Relaxed point defects in Bi2W3Te2O16 (C2/c)

Each is one defect in a periodic cell, named by the atoms that it adds and removes. Nearby atoms may have rearranged, and its site needn't be the most stable one. Unless it was free, the lattice is the bulk crystal's, which may come from another functional.

V in place of one Bi atom (Bi7O64Te8VW12, charge +1, atomic moments summing to 0.9 μB), loosely relaxed in r2SCAN:
92
Lattice="-10.7284 2.7849 0.0212 0 -11.1396 0 3.4697 -2.7849 10.7069" pbc="T T T"
O -4.246 0.658 0.077
O -4.263 -4.888 0.163
O -6.703 -0.676 0.244
O -6.726 -6.257 0.312
W -3.073 -6.368 0.375
W -2.994 -0.802 0.367
O -8.698 -8.035 1.018
O -8.76 -2.289 1.014
O -1.848 -1.926 1.3
O -1.987 -10.292 1.399
O -1.962 -7.488 1.359
O -1.902 -4.744 1.393
Bi -5.865 0.971 1.646
Te -9.919 -4.461 1.672
Te -9.711 1.229 1.75
Bi -5.971 -4.614 1.767
O -4.307 -6.323 2.185
O -4.129 -0.655 2.157
O -8.215 -4.807 2.281
O -8.097 0.504 2.312
O 0.014 -8.776 2.502
O 0.138 -3.156 2.601
W -1.876 -9.094 2.699
W -1.742 -3.537 2.671
O -3.669 -3.254 2.83
O -3.807 -8.85 2.876
O -6.168 -2.268 3.035
O -6.462 -7.806 3.248
O 0.392 -6.158 3.151
O 0.833 -11.657 3.305
Bi -8.506 -1.837 3.651
Te -4.498 -1.729 3.663
Te -4.709 -7.292 3.754
O -1.715 -1.8 3.982
O -1.61 -10.225 4.054
O -1.827 -7.447 4.061
O -1.671 -4.623 4.068
O -5.629 -5.233 4.277
O -5.639 0.39 4.317
V -8.281 -7.874 4.379
W -0.63 -6.373 4.973
O -7.693 -3.582 5.011
W -0.582 -0.75 4.976
O -7.681 -9.167 5.238
O 0.65 -4.92 5.249
O 0.78 -10.487 5.295
O -7.854 -6.359 5.358
O -7.888 -0.634 5.453
O 0.352 -7.636 5.68
W -6.654 -4.807 5.708
O 0.387 -2.04 5.68
W -6.425 0.518 5.903
O -1.539 -11.402 6.425
O -1.612 -5.866 6.444
O -5.502 -3.689 6.615
O -5.503 -0.921 6.641
O -5.465 -9.245 6.679
O -5.579 -6.458 6.681
Te -2.686 -3.967 6.949
Te -2.707 -9.408 7.019
Bi 1.197 -3.754 7.034
Bi 1.184 -9.336 7.14
O -7.749 -4.981 7.517
O -7.669 0.58 7.633
O -1.065 -8.869 7.741
O -1.068 -3.357 7.65
O -3.543 -7.879 7.918
O -3.541 -2.362 7.865
O -7.354 -7.897 8.148
W -5.453 -7.577 8.051
O -7.351 -2.346 8.104
W -5.395 -2.142 8.114
O 0.937 -11.689 8.338
O 0.899 -6.148 8.324
O -3.173 -10.509 8.472
O -3.162 -4.955 8.474
Bi -1.37 -12.138 8.986
Te 2.56 -6.665 8.985
Bi -1.354 -6.551 9.031
Te 2.58 -12.242 9.053
O -5.437 -3.635 9.317
O -5.326 -0.864 9.312
O -5.432 -9.215 9.376
O -5.335 -6.395 9.364
O 1.441 -8.701 9.667
O 1.49 -3.093 9.657
O -0.579 -10.395 10.317
W -4.236 -10.314 10.317
W -4.218 -4.781 10.336
O -0.525 -4.835 10.337
O -2.991 -11.774 10.569
O -3.022 -6.184 10.642

V in place of one Bi atom (Bi7O64Te8VW12, charge +2), loosely relaxed in HSE06:
92
Lattice="-10.7284 2.7849 0.0212 0 -11.1396 0 3.4697 -2.7849 10.7069" pbc="T T T"
O -4.272 0.647 0.05
O -4.276 -4.885 0.181
O -6.703 -0.691 0.229
O -6.721 -6.264 0.318
W -3.096 -6.362 0.366
W -2.983 -0.783 0.362
O -8.679 -8.041 1.013
O -8.743 -2.309 0.995
O -1.849 -1.891 1.302
O -2.046 -10.252 1.399
O -2 -7.45 1.375
O -1.917 -4.715 1.37
Bi -5.895 0.917 1.597
Te -9.95 -4.446 1.684
Bi -6.017 -4.624 1.758
Te -9.714 1.232 1.758
O -4.145 -0.658 2.124
O -4.395 -6.351 2.183
O -8.244 -4.83 2.242
O -8.109 0.493 2.286
O -0.035 -8.749 2.473
W -1.742 -3.524 2.649
O 0.127 -3.135 2.571
W -1.915 -9.069 2.698
O -3.652 -3.231 2.845
O -3.841 -8.838 2.901
O -6.159 -2.259 3.07
O 0.399 -6.164 3.175
O 0.857 -11.647 3.308
O -6.594 -7.79 3.288
Te -4.484 -1.709 3.637
Te -4.77 -7.305 3.738
Bi -8.487 -1.834 3.68
O -1.603 -10.197 4.032
O -1.648 -4.601 4.042
O -1.696 -1.77 3.975
O -1.86 -7.412 4.066
O -5.651 -5.298 4.301
V -8.211 -7.844 4.406
O -5.651 0.415 4.355
W -0.559 -0.733 4.946
W -0.639 -6.363 4.956
O -7.67 -3.625 5.018
O 0.828 -10.466 5.257
O -7.685 -9.107 5.272
O -7.795 -6.463 5.266
O 0.665 -4.923 5.251
O -7.897 -0.6 5.445
O 0.306 -7.631 5.684
O 0.399 -2.008 5.673
W -6.602 -4.786 5.758
W -6.411 0.493 5.941
O -1.488 -11.35 6.393
O -1.61 -5.813 6.422
O -5.454 -3.683 6.583
O -5.47 -9.255 6.692
O -5.596 -6.462 6.697
O -5.497 -0.93 6.666
Te -2.655 -3.992 6.941
Te -2.727 -9.429 7.022
Bi 1.172 -3.727 7.001
Bi 1.053 -9.373 7.188
O -7.761 -5.022 7.448
O -1.057 -3.339 7.617
O -7.688 0.605 7.62
O -1.077 -8.897 7.74
O -3.547 -7.899 7.893
O -3.543 -2.372 7.87
W -5.444 -7.591 8.058
O -7.306 -2.382 8.083
O -7.327 -7.896 8.179
W -5.359 -2.152 8.16
O 0.945 -11.633 8.346
O 0.927 -6.162 8.321
O -3.178 -10.516 8.474
O -3.13 -4.951 8.476
Te 2.593 -6.689 8.92
Te 2.583 -12.226 9.044
Bi -1.365 -12.123 8.996
Bi -1.319 -6.51 9.076
O -5.421 -3.668 9.3
O -5.321 -0.88 9.342
O -5.416 -9.224 9.379
O -5.296 -6.412 9.361
O 1.392 -8.721 9.643
O 1.492 -3.044 9.671
O -0.596 -10.391 10.325
W -4.229 -10.313 10.325
W -4.208 -4.805 10.332
O -0.491 -4.822 10.318
O -2.985 -11.775 10.558
O -2.993 -6.187 10.643

V in place of one Bi atom (Bi7O64Te8VW12, charge +1, atomic moments summing to 0.9 μB), loosely relaxed in HSE06:
92
Lattice="-10.7284 2.7849 0.0212 0 -11.1396 0 3.4697 -2.7849 10.7069" pbc="T T T"
O -4.259 0.658 0.071
O -4.269 -4.885 0.163
O -6.701 -0.694 0.248
O -6.729 -6.271 0.316
W -3.071 -6.358 0.38
W -2.993 -0.793 0.368
O -8.693 -8.046 1
O -8.752 -2.313 0.996
O -1.857 -1.908 1.301
O -2.015 -10.27 1.402
O -1.968 -7.468 1.368
O -1.915 -4.721 1.395
Bi -5.894 0.949 1.623
Bi -5.996 -4.635 1.745
Te -9.936 -4.444 1.682
Te -9.723 1.239 1.754
O -4.136 -0.658 2.143
O -4.322 -6.321 2.177
O -8.227 -4.813 2.246
O -8.107 0.518 2.271
O -0.004 -8.758 2.479
O 0.126 -3.132 2.576
W -1.888 -9.082 2.698
W -1.739 -3.522 2.668
O -3.653 -3.237 2.848
O -3.8 -8.832 2.898
O -6.154 -2.265 3.059
O 0.404 -6.16 3.167
O 0.836 -11.652 3.306
O -6.465 -7.795 3.261
Te -4.716 -7.285 3.74
Bi -8.472 -1.858 3.688
Te -4.485 -1.716 3.65
O -1.598 -10.205 4.042
O -1.709 -1.775 3.97
O -1.826 -7.426 4.057
O -1.645 -4.604 4.06
O -5.636 -5.253 4.293
O -5.632 0.376 4.342
V -8.268 -7.884 4.396
W -0.635 -6.361 4.966
O -7.685 -3.597 5.005
W -0.581 -0.74 4.97
O -7.675 -9.167 5.225
O 0.785 -10.491 5.301
O 0.664 -4.926 5.254
O -7.868 -6.364 5.374
O -7.901 -0.628 5.45
O 0.336 -7.623 5.682
W -6.655 -4.819 5.714
O 0.373 -2.032 5.675
W -6.427 0.507 5.913
O -1.542 -11.393 6.4
O -1.617 -5.845 6.419
O -5.51 -3.712 6.625
O -5.474 -9.267 6.685
O -5.592 -6.474 6.689
O -5.526 -0.94 6.66
Te -2.719 -9.421 7.028
Te -2.694 -3.978 6.955
Bi 1.169 -3.723 7.004
Bi 1.159 -9.3 7.097
O -7.756 -4.982 7.509
O -1.078 -3.358 7.62
O -7.684 0.584 7.62
O -1.076 -8.878 7.713
O -3.556 -2.383 7.845
O -3.557 -7.899 7.897
W -5.452 -7.589 8.053
O -7.332 -2.361 8.126
W -5.392 -2.168 8.131
O -7.337 -7.912 8.174
O 0.942 -11.7 8.361
O 0.91 -6.163 8.353
O -3.162 -10.509 8.488
O -3.149 -4.956 8.484
Te 2.587 -12.249 9.045
Bi -1.335 -12.107 9.012
Te 2.577 -6.677 8.975
Bi -1.322 -6.527 9.061
O -5.424 -3.66 9.323
O -5.302 -0.89 9.316
O -5.416 -9.234 9.374
O -5.312 -6.417 9.362
O 1.441 -8.69 9.693
O 1.491 -3.077 9.679
O -0.568 -10.384 10.322
W -4.231 -10.323 10.314
W -4.209 -4.797 10.337
O -0.516 -4.822 10.333
O -2.978 -11.773 10.573
O -3.001 -6.193 10.643

V in place of one Bi atom (Bi7O64Te8VW12, atomic moments summing to 1.9 μB), loosely relaxed in HSE06:
92
Lattice="-10.7284 2.7849 0.0212 0 -11.1396 0 3.4697 -2.7849 10.7069" pbc="T T T"
O -4.261 -4.885 0.14
O -4.256 0.666 0.098
O -6.728 -6.26 0.313
O -6.721 -0.682 0.265
W -3.05 -6.353 0.386
W -2.999 -0.785 0.382
O -8.703 -8.01 1.023
O -8.767 -2.335 0.984
O -1.853 -1.901 1.3
O -1.987 -10.27 1.398
O -1.934 -7.465 1.361
O -1.917 -4.703 1.39
Bi -5.986 -4.598 1.711
Te -9.919 -4.443 1.679
Bi -5.905 0.972 1.665
Te -9.752 1.229 1.744
O -4.259 -6.273 2.178
O -4.124 -0.645 2.173
O -8.215 -4.83 2.254
O -8.121 0.556 2.292
O 0.024 -8.761 2.497
O 0.118 -3.125 2.57
W -1.863 -9.084 2.7
W -1.762 -3.511 2.676
O -3.653 -3.219 2.85
O -3.776 -8.824 2.868
O -6.152 -2.263 3.07
O -6.394 -7.814 3.171
O 0.411 -6.162 3.156
O 0.777 -11.636 3.276
Te -4.684 -7.276 3.704
Bi -8.457 -1.869 3.708
Te -4.498 -1.684 3.687
O -1.614 -10.205 4.047
O -1.826 -7.429 4.043
O -1.642 -4.615 4.05
O -1.711 -1.786 3.965
V -8.332 -7.765 4.211
O -5.654 -5.272 4.286
O -5.623 0.29 4.329
W -0.644 -6.357 4.965
O -7.68 -3.592 5.006
W -0.582 -0.765 4.996
O -7.616 -9.179 5.166
O 0.739 -10.529 5.323
O 0.661 -4.944 5.258
O -7.914 -6.318 5.365
O -7.888 -0.7 5.482
O 0.33 -7.632 5.668
W -6.653 -4.819 5.714
O 0.366 -2.076 5.672
W -6.556 0.676 5.808
O -1.585 -11.451 6.404
O -1.625 -5.862 6.404
O -5.503 -3.712 6.613
O -5.431 -9.304 6.7
O -5.604 -6.499 6.669
O -5.57 -0.917 6.685
Te -2.737 -9.441 7.032
Bi 1.171 -9.29 7.047
Te -2.71 -3.933 6.982
Bi 1.194 -3.752 7.015
O -7.733 -4.978 7.515
O -7.695 0.571 7.61
O -1.084 -8.907 7.69
O -1.079 -3.363 7.653
O -3.555 -2.363 7.85
O -3.552 -7.9 7.893
W -5.449 -7.607 8.042
O -7.339 -2.357 8.141
W -5.414 -2.069 8.058
O -7.338 -7.933 8.155
O 0.935 -11.724 8.378
O 0.938 -6.173 8.378
O -3.159 -10.51 8.511
O -3.163 -4.954 8.483
Te 2.589 -12.258 9.038
Bi -1.334 -12.098 9.034
Te 2.612 -6.685 8.991
Bi -1.335 -6.509 9.064
O -5.323 -6.432 9.343
O -5.422 -3.666 9.308
O -5.302 -0.886 9.345
O -5.416 -9.232 9.381
O 1.465 -8.701 9.705
O 1.486 -3.087 9.687
O -0.559 -10.384 10.343
W -4.237 -10.32 10.331
W -4.245 -4.751 10.316
O -0.526 -4.815 10.353
O -2.978 -11.76 10.606
O -3.009 -6.177 10.619

V in place of one Bi atom (Bi7O64Te8VW12, charge -1, atomic moments summing to 2.7 μB), loosely relaxed in HSE06:
92
Lattice="-10.7284 2.7849 0.0212 0 -11.1396 0 3.4697 -2.7849 10.7069" pbc="T T T"
O -4.274 -4.906 0.117
O -4.267 0.657 0.103
O -6.744 -6.28 0.318
O -6.726 -0.704 0.291
W -3.035 -6.354 0.384
W -3.006 -0.785 0.383
O -8.731 -8.024 1.021
O -8.762 -2.375 1.009
O -1.858 -1.897 1.314
O -1.974 -10.262 1.37
O -1.905 -7.463 1.352
O -1.951 -4.699 1.384
Bi -5.982 -4.623 1.689
Te -9.9 -4.451 1.687
Bi -5.929 0.979 1.689
Te -9.794 1.164 1.732
O -4.198 -6.238 2.18
O -4.117 -0.628 2.186
O -8.209 -4.865 2.281
O -8.148 0.535 2.304
O 0.038 -8.775 2.508
O 0.088 -3.188 2.543
W -1.848 -9.095 2.689
W -1.797 -3.52 2.688
O -3.754 -8.814 2.841
O -3.678 -3.208 2.848
O -6.322 -7.803 3.062
O -6.162 -2.236 3.069
O 0.647 -11.715 3.23
O 0.418 -6.171 3.158
Te -4.655 -7.274 3.676
Bi -8.431 -1.867 3.723
Te -4.514 -1.657 3.699
O -1.658 -10.233 4.026
O -1.813 -7.45 4.042
O -1.669 -4.651 4.043
O -1.725 -1.837 3.996
V -8.383 -7.681 4.065
O -5.623 -5.237 4.305
O -5.613 0.284 4.315
W -0.646 -6.357 4.966
O -7.649 -3.543 5.037
W -0.584 -0.766 4.988
O -7.569 -9.147 5.103
O 0.678 -10.493 5.276
O 0.645 -4.932 5.258
O -7.863 -6.245 5.456
O -7.886 -0.684 5.484
O 0.352 -7.619 5.665
W -6.644 -4.815 5.721
O 0.381 -2.058 5.689
W -6.577 -10.407 5.783
O -1.602 -11.454 6.396
O -1.635 -5.887 6.398
O -5.411 -9.281 6.704
O -5.553 -6.47 6.693
O -5.482 -3.693 6.675
O -5.552 -0.916 6.688
Te -2.728 -9.449 7.038
Bi 1.208 -9.283 6.996
Te -2.737 -3.916 7.006
Bi 1.195 -3.738 7.009
O -7.713 -4.951 7.567
O -7.689 0.592 7.586
O -1.077 -8.904 7.684
O -1.086 -3.373 7.656
O -3.535 -7.908 7.917
O -3.538 -2.358 7.885
W -5.433 -7.609 8.035
W -5.426 -2.066 8.034
O -7.332 -7.924 8.142
O -7.344 -2.335 8.169
O 0.938 -11.732 8.375
O 0.931 -6.164 8.386
O -3.152 -10.516 8.516
O -3.169 -4.958 8.498
Te 2.596 -12.246 9.023
Bi -1.345 -12.094 9.04
Te 2.602 -6.664 9.023
Bi -1.345 -6.522 9.052
O -5.292 -0.894 9.347
O -5.429 -9.248 9.384
O -5.317 -6.456 9.363
O -5.428 -3.672 9.355
O 1.479 -8.694 9.709
O 1.483 -3.099 9.687
W -4.261 -10.342 10.333
W -4.258 -4.761 10.328
O -0.544 -10.396 10.354
O -0.529 -4.823 10.364
O -2.984 -11.772 10.611
O -3.005 -6.195 10.619

V in place of one Bi atom (Bi7O64Te8VW12, charge -2, atomic moments summing to 1.8 μB), relaxed in HSE06:
92
Lattice="-10.7284 2.7849 0.0212 0 -11.1396 0 3.4697 -2.7849 10.7069" pbc="T T T"
O -4.286 -4.915 0.102
O -4.29 0.638 0.094
O -6.746 -6.287 0.317
O -6.76 -0.707 0.309
W -3.051 -6.368 0.374
W -3.016 -0.786 0.381
O -8.736 -8.014 1.031
O -8.79 -2.397 1.014
O -1.912 -7.467 1.347
O -1.86 -1.891 1.315
O -1.991 -10.263 1.37
O -1.959 -4.693 1.378
Bi -5.987 -4.635 1.679
Te -9.898 -4.439 1.661
Bi -5.922 0.98 1.692
Te -9.804 1.165 1.742
O -4.197 -6.238 2.186
O -4.127 -0.635 2.184
O -8.209 -4.86 2.262
O -8.152 0.538 2.299
O 0.036 -8.773 2.482
O 0.083 -3.186 2.544
W -1.838 -9.089 2.684
W -1.812 -3.524 2.691
O -3.757 -8.819 2.843
O -3.676 -3.198 2.859
O -6.312 -7.8 3.078
O 0.411 -6.175 3.132
O -6.161 -2.24 3.086
O 0.659 -11.721 3.249
Te -4.638 -7.278 3.683
Bi -8.435 -1.873 3.726
Te -4.527 -1.633 3.725
O -1.642 -10.227 4.024
O -1.82 -7.459 4.03
O -1.668 -4.659 4.041
O -1.719 -1.831 4
V -8.329 -7.743 4.131
O -5.603 -5.222 4.323
O -5.591 0.26 4.251
W -0.637 -6.375 4.968
O -7.646 -3.549 5.042
W -0.576 -0.765 4.992
O -7.51 -9.201 5.128
O 0.705 -10.51 5.298
O 0.65 -4.955 5.256
O -7.832 -6.252 5.47
O -7.904 -0.679 5.455
O 0.373 -7.653 5.625
W -6.633 -4.812 5.734
O 0.363 -2.064 5.7
W -6.483 0.659 5.804
O -1.594 -11.431 6.403
O -1.617 -5.95 6.393
O -5.56 -0.853 6.644
O -5.37 -9.256 6.704
O -5.53 -6.449 6.704
O -5.478 -3.668 6.692
Te -2.722 -9.447 7.032
Bi 1.21 -9.282 7.009
Bi 1.256 -3.756 7.011
Te -2.747 -3.822 7.052
O -7.708 -4.941 7.577
O -7.693 0.598 7.59
O -1.066 -8.9 7.677
O -1.068 -3.367 7.703
O -3.513 -7.899 7.927
O -3.467 -2.254 7.852
W -5.419 -7.614 8.023
O -7.321 -7.917 8.128
O -7.447 -2.291 8.117
W -5.471 -2.079 8.076
O 0.933 -11.7 8.357
O 0.883 -6.192 8.353
O -3.141 -10.506 8.516
O -3.184 -4.918 8.515
Te 2.585 -12.227 9.007
Bi -1.397 -12.132 9.009
Te 2.571 -6.623 9
Bi -1.372 -6.512 9.036
O -5.428 -9.249 9.384
O -5.305 -6.469 9.366
O -5.465 -3.683 9.37
O -5.298 -0.883 9.363
O 1.464 -8.726 9.7
O 1.47 -3.098 9.685
W -4.272 -10.352 10.336
W -4.281 -4.764 10.331
O -0.564 -10.412 10.365
O -0.528 -4.839 10.368
O -2.995 -11.777 10.604
O -3.014 -6.19 10.627
